Relaxed surfaces of Bi4S3 (R-3m)

Miller indices refer to the conventional cell with roughly a = 4.2 Å, c = 40.0 Å. A slab's termination, or an adsorbate's site, needn't be the most stable one. Unless it was free, the lattice is the bulk crystal's, which may come from another functional.

A (0001) slab (Bi4S3), relaxed in r2SCAN+rVV10 with the first 3 atoms held:
7
Lattice="4.1632 0 0 -2.0816 3.6054 0 0 0 25.1332" pbc="T T F"
S 2.082 1.202 10.367
Bi 0 0 12.127
S 0 2.404 13.504
S 0 0 7.218
Bi 0 2.404 8.551
Bi 2.082 1.202 16.164
Bi 0 0 17.962
